Relaxed structures from a DFT study of gaseous MoMe6; name: hexamethylmolybdenum

They can include metastable forms and fragments. An ion may have rearranged or come apart. Learned potentials proposed many of the starting structures.

The neutral form of MoMe6 (6 C, 18 H and 1 Mo atoms, singlet), relaxed in ωB97X-D3(BJ):
25
pbc="F F F"
Mo 0.181 -0.021 0.098
C -0.415 0.42 -1.934
H -0.024 1.437 -2.113
H 0.1 -0.272 -2.62
H -1.488 0.41 -2.155
C 2.008 0.069 -0.952
H 2.136 -0.834 -1.571
H 2.758 0.037 -0.138
H 2.192 0.96 -1.567
C -1.527 -1.3 -0.256
H -1.874 -1.714 0.704
H -1.121 -2.129 -0.862
H -2.381 -0.862 -0.786
C -1.53 1.287 0.307
H -1.186 2.333 0.309
H -1.928 1.052 1.31
H -2.336 1.177 -0.427
C 0.642 -1.779 1.168
H 0.57 -2.732 0.626
H 0.034 -1.837 2.086
H 1.695 -1.615 1.464
C 0.752 1.312 1.63
H 0.057 1.442 2.47
H 0.996 2.299 1.203
H 1.689 0.861 2.008

The cation of MoMe6 (6 C, 18 H and 1 Mo atoms, charge +1, doublet), relaxed in ωB97X-D3(BJ):
25
pbc="F F F"
Mo -0.179 0.395 0.915
C 0.933 -0.776 -2.863
H 1.692 -1.533 -3.111
H 1.466 0.118 -2.499
H 0.424 -0.498 -3.798
C -0.061 -1.314 -1.838
H -0.849 -0.573 -1.61
H -0.592 -2.206 -2.206
H 0.446 -1.63 -0.909
C -1.57 -1.025 1.35
H -1.279 -1.652 2.208
H -1.566 -1.637 0.426
H -2.574 -0.597 1.503
C -0.431 1.289 2.701
H -1.406 1.774 2.868
H 0.329 2.081 2.482
H -0.1 0.717 3.581
C -0.656 1.823 -0.464
H -0.519 2.837 -0.049
H -1.708 1.685 -0.777
H -0.006 1.703 -1.35
C 1.785 -0.163 0.873
H 2.169 -0.064 -0.159
H 1.865 -1.222 1.179
H 2.391 0.468 1.547

The anion of MoMe6 (6 C, 18 H and 1 Mo atoms, charge -1, doublet), relaxed in ωB97X-D3(BJ):
25
pbc="F F F"
Mo 0 0 0
C -0.389 0.442 -2.097
H -0.064 1.487 -2.267
H 0.192 -0.197 -2.787
H -1.459 0.369 -2.359
C 2.021 0.057 -0.811
H 2.14 -0.852 -1.433
H 2.798 0.039 -0.027
H 2.197 0.927 -1.469
C -1.617 -1.44 -0.232
H -1.907 -1.92 0.721
H -1.238 -2.24 -0.898
H -2.517 -1.003 -0.7
C -1.611 1.418 0.37
H -1.256 2.461 0.457
H -2.059 1.143 1.346
H -2.406 1.375 -0.395
C 0.75 -1.681 1.164
H 0.638 -2.65 0.643
H 0.134 -1.731 2.083
H 1.805 -1.558 1.465
C 0.846 1.205 1.606
H 0.137 1.379 2.435
H 1.086 2.194 1.168
H 1.778 0.778 2.016
